Relaxed crystal structures

AgCuI2 (I-42d), relaxed in HSE06+D3:
{"group": "I-42d", "cell": {"a": 6.266, "c": 12.163}, "sites": [["Ag", "4a", 0, 0, 0], ["Cu", "4b", 0, 0, 0.5], ["I", "8d", 0.2784, 0.25, 0.125]]}

ZnBeS2 (I-42d), relaxed in HSE06+D3:
{"group": "I-42d", "cell": {"a": 5.108, "c": 9.979}, "sites": [["Be", "4a", 0, 0, 0], ["Zn", "4b", 0, 0, 0.5], ["S", "8d", 0.2127, 0.25, 0.125]]}

Be2SeS (I-42d), relaxed in HSE06+D3:
{"group": "I-42d", "cell": {"a": 4.938, "c": 9.859}, "sites": [["S", "4a", 0, 0, 0], ["Se", "4b", 0, 0, 0.5], ["Be", "8d", 0.2316, 0.25, 0.125]]}

Mg2TeS (I-42d), relaxed in r2SCAN:
{"group": "I-42d", "cell": {"a": 6.074, "c": 12.002}, "sites": [["S", "4a", 0, 0, 0], ["Te", "4b", 0, 0, 0.5], ["Mg", "8d", 0.2066, 0.25, 0.125]]}

Mg2AsCl (I-42d), relaxed in HSE06+D3:
{"group": "I-42d", "cell": {"a": 5.678, "c": 12.406}, "sites": [["Cl", "4a", 0, 0, 0], ["As", "4b", 0, 0, 0.5], ["Mg", "8d", 0.269, 0.25, 0.125]]}

Mg2AsCl (R-3m), relaxed in HSE06+D3:
{"group": "R-3m", "cell": {"a": 4.055, "c": 20.923}, "sites": [["Cl", "3a", 0, 0, 0], ["As", "3b", 0, 0, 0.5], ["Mg", "6c", 0, 0, 0.111]]}

LiCuI2 (I-42d), relaxed in HSE06+D3:
{"group": "I-42d", "cell": {"a": 6.081, "c": 12.123}, "sites": [["Li", "4a", 0, 0, 0], ["Cu", "4b", 0, 0, 0.5], ["I", "8d", 0.2591, 0.25, 0.125]]}

BeSiN2 (I-42d), relaxed in HSE06+D3:
{"group": "I-42d", "cell": {"a": 4.007, "c": 8.049}, "sites": [["Be", "4a", 0, 0, 0], ["Si", "4b", 0, 0, 0.5], ["N", "8d", 0.2534, 0.25, 0.125]]}
